Relaxed structures: PtSi on Si(001), with segregated Sc

The contact is strained to fit the semiconductor's face, in one or more orientations, and the learned potential PET-MAD chose the terminations. DFT then relaxed each cell, with the semiconductor's middle held.

A periodic cell with two interfaces (Pt32Sc2Si104), relaxed in r2SCAN:
138
Lattice="7.6929 0 0 0 7.6929 0 1.9315 -2.6008 41.6852" pbc="T T T"
Si 3.846 1.923 0.68
Si 7.693 1.923 0.68
Si 3.846 5.77 0.68
Si 7.693 5.77 0.68
Si 1.923 1.923 2.04
Si 5.77 1.923 2.04
Si 1.923 5.77 2.04
Si 5.77 5.77 2.04
Si 1.923 0 3.4
Si 5.77 0 3.4
Si 1.923 3.846 3.4
Si 5.77 3.846 3.4
Si 3.846 0 4.76
Si 7.693 0 4.76
Si 3.846 3.846 4.76
Si 7.693 3.846 4.76
Si 3.887 1.92 6.106
Si 7.654 1.92 6.105
Si 3.849 5.769 6.15
Si 7.687 5.768 6.149
Si 1.924 1.898 7.361
Si 5.772 1.874 7.542
Si 1.921 5.806 7.521
Si 5.769 5.765 7.543
Si 1.926 3.767 8.736
Si 1.925 0.1 8.83
Si 5.768 3.809 8.898
Si 5.771 -0.027 8.958
Si 3.737 3.678 10.214
Si 7.801 3.679 10.204
Si 3.793 0.059 10.265
Si 7.752 0.063 10.269
Si 0.679 5.742 11.357
Si 3.166 5.744 11.359
Si 3.779 1.856 11.868
Si 7.711 1.865 11.875
Sc 5.786 4.381 11.854
Pt 1.896 1.878 13.411
Pt 5.738 1.956 13.381
Pt 7.706 5.742 13.616
Pt 3.917 5.759 13.597
Si 1.963 -0.476 13.733
Si 5.819 -0.431 13.662
Si 1.923 4.217 14.097
Si 5.679 4.187 14.461
Si 3.853 2.205 15.012
Si 7.728 2.219 15.012
Si 4.054 -0.858 15.765
Si 7.873 -0.872 15.775
Pt 2.211 0.614 16.001
Pt 6.056 0.636 15.973
Pt 3.606 4.447 15.986
Pt 7.463 4.434 16.03
Pt 4.106 2.197 17.551
Pt 7.95 2.184 17.561
Pt 1.674 6.003 17.597
Pt 5.516 6.015 17.607
Si 2.084 3.661 17.718
Si 5.939 3.666 17.758
Si 1.843 0.569 18.445
Si 5.688 0.58 18.434
Si 3.733 6.241 19.146
Si 7.579 6.241 19.14
Si 4.033 3.146 19.838
Si 7.878 3.147 19.846
Pt 3.607 0.804 20.026
Pt 7.452 0.807 20.021
Pt 2.183 4.598 20.064
Pt 6.028 4.601 20.08
Pt 5.529 2.303 21.649
Pt 4.103 6.205 21.613
Pt 7.956 6.208 21.599
Pt 1.689 2.312 21.653
Si 2.111 -0.031 21.834
Si 5.954 -0.037 21.837
Si 1.815 4.569 22.531
Si 5.656 4.561 22.536
Si 3.772 2.546 23.235
Si 7.622 2.533 23.247
Si 7.863 -0.549 23.922
Si 4.005 -0.543 23.961
Pt 2.181 0.94 24.118
Pt 6.03 0.924 24.12
Pt 3.6 4.808 24.079
Pt 7.441 4.795 24.069
Pt 1.699 -1.305 25.646
Pt 5.541 -1.311 25.69
Pt 4.144 2.521 25.68
Pt 7.986 2.497 25.71
Si 2.11 4.007 25.909
Si 5.986 3.994 25.918
Si 1.968 0.915 26.666
Si 5.789 0.933 26.663
Si 7.615 -1.047 27.221
Si 3.859 -1.076 27.583
Si 3.897 3.619 27.945
Si 7.756 3.573 28.019
Pt 1.948 5.094 28.067
Pt 5.851 5.077 28.084
Pt 7.674 1.186 28.299
Pt 3.831 1.264 28.266
Sc 7.722 -1.228 29.829
Si 1.955 1.292 29.804
Si 5.714 1.3 29.812
Si 2.616 5.11 30.324
Si 5.103 5.109 30.322
Si 1.995 3.097 31.412
Si 5.727 3.101 31.415
Si 2.044 -0.519 31.479
Si 5.674 -0.518 31.469
Si 7.706 3.19 32.722
Si 7.703 -0.645 32.786
Si 3.862 -0.603 32.947
Si 3.859 3.064 32.852
Si 7.705 1.292 34.142
Si 7.703 5.093 34.14
Si 3.856 5.052 34.163
Si 3.858 1.268 34.322
Si 1.928 5.092 35.535
Si 5.784 5.091 35.535
Si 1.895 1.247 35.579
Si 5.82 1.247 35.579
Si 1.931 -0.678 36.925
Si 5.778 -0.678 36.925
Si 1.931 3.169 36.925
Si 5.778 3.169 36.925
Si 3.855 -0.678 38.285
Si 7.701 -0.678 38.285
Si 3.855 3.169 38.285
Si 7.701 3.169 38.285
Si 3.855 1.246 39.645
Si 7.701 1.246 39.645
Si 3.855 5.092 39.645
Si 7.701 5.092 39.645
Si 1.931 1.246 41.005
Si 5.778 1.246 41.005
Si 1.931 5.092 41.005
Si 5.778 5.092 41.005

A periodic cell with two interfaces (Pt22Sc2Si98), relaxed in r2SCAN:
122
Lattice="3.8464 3.8464 0 -7.6929 7.6929 0 0.7286 -1.8743 37.6968" pbc="T T T"
Si 0 1.923 0.68
Si -3.846 5.77 0.68
Si 0 5.77 0.68
Si -3.846 9.616 0.68
Si -1.923 1.923 2.04
Si 1.923 1.923 2.04
Si -5.77 5.77 2.04
Si -1.923 5.77 2.04
Si -1.923 3.846 3.4
Si 1.923 3.846 3.4
Si -5.77 7.693 3.4
Si -1.923 7.693 3.4
Si 0 0 4.76
Si -3.846 3.846 4.76
Si 0 3.846 4.76
Si -3.846 7.693 4.76
Si 0.035 1.925 6.089
Si -0.069 5.788 6.12
Si -3.803 9.6 6.132
Si -3.843 5.758 6.153
Si -1.935 2.027 7.343
Si 1.96 1.834 7.457
Si -5.742 5.696 7.555
Si -1.96 5.79 7.589
Si 1.937 3.911 8.525
Si -1.97 3.815 8.888
Si -5.691 7.605 8.912
Si -1.965 7.678 9.065
Si -0.092 0.062 9.926
Si 0.131 3.872 9.941
Si -3.843 3.703 10.409
Si -3.889 7.781 10.513
Si 0.319 1.953 11.138
Si -4.305 9.882 11.426
Si 0.088 5.459 11.594
Si -3.535 5 12.365
Si -1.432 2.076 12.535
Si -6.5 6.939 12.797
Pt -4.089 7.204 12.917
Pt 1.653 1.675 13.17
Pt -1.358 4.482 13.481
Sc 0.402 6.536 14.029
Pt -1.773 8.828 14.001
Pt 3.1 4.114 14.098
Si 0.773 3.726 14.555
Si -2.22 6.545 14.565
Si -4.164 9.112 14.625
Si 0.809 1.218 15.568
Si -4.454 6.29 15.588
Si -1.78 3.835 15.795
Pt 1.78 5.312 16.405
Pt -0.695 7.732 16.407
Pt -3.249 10.376 16.418
Pt 0.228 3.044 16.98
Pt -4.943 8.194 16.979
Pt -2.495 5.709 17.082
Si 2.554 3.309 17.712
Si -0.085 5.77 17.723
Si -2.589 8.345 17.744
Si -1.193 2.043 18.659
Si -3.828 4.548 18.693
Si -6.311 7.151 18.758
Pt 1.483 1.876 19.365
Pt -1.089 4.399 19.367
Pt -3.725 6.98 19.425
Pt -0.665 0.196 20.012
Pt -3.166 2.632 20.011
Pt -1.963 9.038 20.099
Si 0.87 4.026 20.767
Si -1.767 6.317 20.797
Si -4.417 8.984 20.798
Si -4.386 6.18 21.707
Si 0.716 1.302 21.802
Si -1.993 3.86 21.849
Pt 0.432 -1.041 22.3
Pt -4.326 3.721 22.396
Pt 0.094 3.373 22.907
Pt -4.851 8.049 23.155
Si -2.486 8.55 23.357
Pt -2.662 6.064 23.511
Si 2.416 3.641 23.671
Si -0.333 5.516 23.812
Si -0.921 1.925 24.593
Si -5.434 6.413 24.803
Si 2.545 1.842 25.075
Sc -1.086 7.676 25.434
Si 0.931 5.795 25.902
Si -3.238 5.896 25.871
Si 0.636 1.86 26.307
Si -3.261 9.784 26.343
Si -3.015 3.928 27.344
Si 0.773 3.929 27.411
Si -3.124 7.714 27.467
Si 0.673 0.068 27.751
Si -1.139 3.932 28.785
Si -1.127 7.71 28.76
Si -5.009 7.731 28.92
Si 2.563 3.901 28.96
Si -1.22 2.02 30.214
Si -5.012 5.771 30.193
Si -1.183 5.825 30.178
Si 2.647 1.965 30.272
Si 0.705 1.966 31.586
Si -3.101 5.813 31.564
Si 0.719 5.831 31.576
Si -3.095 9.663 31.576
Si 0.729 0.049 32.937
Si -3.118 3.895 32.937
Si 0.729 3.895 32.937
Si -3.118 7.742 32.937
Si -1.195 3.895 34.297
Si 2.652 3.895 34.297
Si -5.041 7.742 34.297
Si -1.195 7.742 34.297
Si -1.195 1.972 35.657
Si 2.652 1.972 35.657
Si -5.041 5.819 35.657
Si -1.195 5.819 35.657
Si 0.729 1.972 37.017
Si -3.118 5.819 37.017
Si 0.729 5.819 37.017
Si -3.118 9.665 37.017

A periodic cell with two interfaces (Pt40Sc2Si137), relaxed in r2SCAN:
179
Lattice="7.6929 0 0 0 11.5393 0 -0.9793 -2.7694 36.6029" pbc="T T T"
Si 0 1.923 0.68
Si 3.846 1.923 0.68
Si 0 5.77 0.68
Si 3.846 5.77 0.68
Si 0 9.616 0.68
Si 3.846 9.616 0.68
Si 1.923 1.923 2.04
Si 5.77 1.923 2.04
Si 1.923 5.77 2.04
Si 5.77 5.77 2.04
Si 1.923 9.616 2.04
Si 5.77 9.616 2.04
Si 1.923 0 3.4
Si 5.77 0 3.4
Si 1.923 3.846 3.4
Si 5.77 3.846 3.4
Si 1.923 7.693 3.4
Si 5.77 7.693 3.4
Si 0 0 4.76
Si 3.846 0 4.76
Si 0 3.846 4.76
Si 3.846 3.846 4.76
Si 0 7.693 4.76
Si 3.846 7.693 4.76
Si 3.873 1.92 6.049
Si 0.038 1.913 6.052
Si -0.079 5.778 6.136
Si 3.768 5.775 6.163
Si 0.061 9.621 6.187
Si 3.893 9.618 6.168
Si 1.967 1.898 7.359
Si 5.803 1.921 7.351
Si 1.804 5.786 7.533
Si 5.686 5.824 7.54
Si 2.01 9.605 7.591
Si 5.823 9.62 7.581
Si 5.676 3.799 8.739
Si 1.75 3.767 8.763
Si 2.12 0.092 8.859
Si 5.939 0.119 8.865
Si 1.836 7.66 8.983
Si 5.702 7.701 9.027
Si -0.216 3.045 10.042
Si 3.677 3.23 9.963
Si 0.249 0.614 10.133
Si 4.011 0.9 10.162
Si 3.695 7.56 10.426
Si -0.056 7.733 10.464
Sc 4.976 9.989 11.042
Si 0.941 10.079 11.389
Si 0.955 4.357 11.654
Si 4.779 4.381 11.721
Pt 2.809 8.841 12.306
Pt 2.806 3.105 12.426
Pt 6.653 3.111 12.423
Pt 0.837 6.555 12.434
Pt 4.657 6.626 12.428
Pt 0.763 0.801 12.503
Pt 4.624 0.797 12.485
Pt 6.824 8.814 12.456
Si 2.759 -0.426 13.2
Si 6.58 -0.436 13.275
Si 6.66 5.408 13.349
Si 2.821 5.389 13.361
Si 1.165 2.491 14.193
Si 5.004 2.506 14.185
Si 1.147 8.286 14.207
Si 4.991 8.315 14.174
Pt 3.145 9.563 15.088
Pt 5.076 0.266 15.249
Pt 3.208 3.772 15.185
Pt 7.056 3.767 15.164
Pt 1.281 6.01 15.242
Pt 5.127 6.019 15.232
Pt 6.991 9.553 15.175
Pt 1.235 0.255 15.261
Si 3.065 1.505 16.144
Si 6.927 1.505 16.142
Si 3.1 7.284 16.119
Si 6.947 7.268 16.138
Si 0.903 4.359 17.016
Si 4.752 4.366 17.011
Si 0.899 10.157 16.999
Si 4.743 10.151 16.976
Pt 6.542 3.108 17.946
Pt 2.742 8.901 17.863
Pt 6.579 8.899 17.883
Pt 0.807 0.888 18.026
Pt 4.663 0.883 18.01
Pt 2.698 3.104 17.953
Pt 0.819 6.64 17.986
Pt 4.661 6.636 17.983
Si 2.865 5.352 18.949
Si 6.719 5.351 18.949
Si 2.823 -0.342 18.953
Si 6.669 -0.343 18.956
Si 5.029 2.486 19.847
Si 1.152 8.261 19.77
Si 4.997 8.256 19.774
Si 1.183 2.482 19.857
Pt 3.128 9.48 20.566
Pt 6.966 9.476 20.568
Pt 1.203 5.932 20.696
Pt 5.045 5.923 20.685
Pt 1.181 0.201 20.789
Pt 5.026 0.204 20.784
Pt 3.178 3.699 20.753
Pt 7.028 3.705 20.755
Si 3.056 7.197 21.61
Si 6.893 7.196 21.622
Si 3.016 1.474 21.79
Si 6.867 1.477 21.785
Si 0.971 4.411 22.681
Si 4.818 4.393 22.68
Si 0.959 -1.299 22.784
Si 4.807 -1.263 22.763
Pt 2.903 8.896 23.22
Pt 6.689 8.897 23.223
Pt 4.788 6.689 23.422
Pt 0.92 0.95 23.527
Pt 0.927 6.677 23.456
Pt 4.76 0.968 23.551
Pt 2.882 3.32 23.639
Pt 6.734 3.317 23.641
Si 2.88 5.625 24.429
Si 6.708 5.618 24.44
Si 2.83 0.907 24.975
Si 6.704 0.91 24.969
Si -0.213 8.74 25.406
Si 2.109 8.736 25.398
Sc 4.803 8.727 25.404
Si 2.866 2.972 26.113
Si 6.726 2.974 26.117
Si 2.838 -0.824 26.541
Si 6.772 -0.814 26.542
Si 2.826 6.737 26.487
Si 6.77 6.734 26.493
Si 0.95 3.069 27.531
Si 4.795 3.069 27.504
Si 4.804 -0.813 27.839
Si 4.797 6.846 27.811
Si 0.958 -0.774 27.923
Si 0.953 6.782 27.892
Si 0.951 1.221 29.099
Si 4.795 1.202 29.051
Si 0.947 4.833 29.133
Si 4.792 4.862 29.075
Si 0.952 8.769 29.166
Si 4.798 8.78 29.162
Si 2.88 1.115 30.455
Si 6.711 1.115 30.453
Si 2.879 4.902 30.473
Si 6.706 4.902 30.471
Si 2.872 8.768 30.507
Si 6.722 8.767 30.507
Si 2.867 -0.846 31.843
Si 6.714 -0.846 31.843
Si 2.867 3 31.843
Si 6.714 3 31.843
Si 2.867 6.847 31.843
Si 6.714 6.847 31.843
Si 0.944 -0.846 33.203
Si 4.79 -0.846 33.203
Si 0.944 3 33.203
Si 4.79 3 33.203
Si 0.944 6.847 33.203
Si 4.79 6.847 33.203
Si 0.944 1.077 34.563
Si 4.79 1.077 34.563
Si 0.944 4.924 34.563
Si 4.79 4.924 34.563
Si 0.944 8.77 34.563
Si 4.79 8.77 34.563
Si 2.867 1.077 35.923
Si 6.714 1.077 35.923
Si 2.867 4.924 35.923
Si 6.714 4.924 35.923
Si 2.867 8.77 35.923
Si 6.714 8.77 35.923
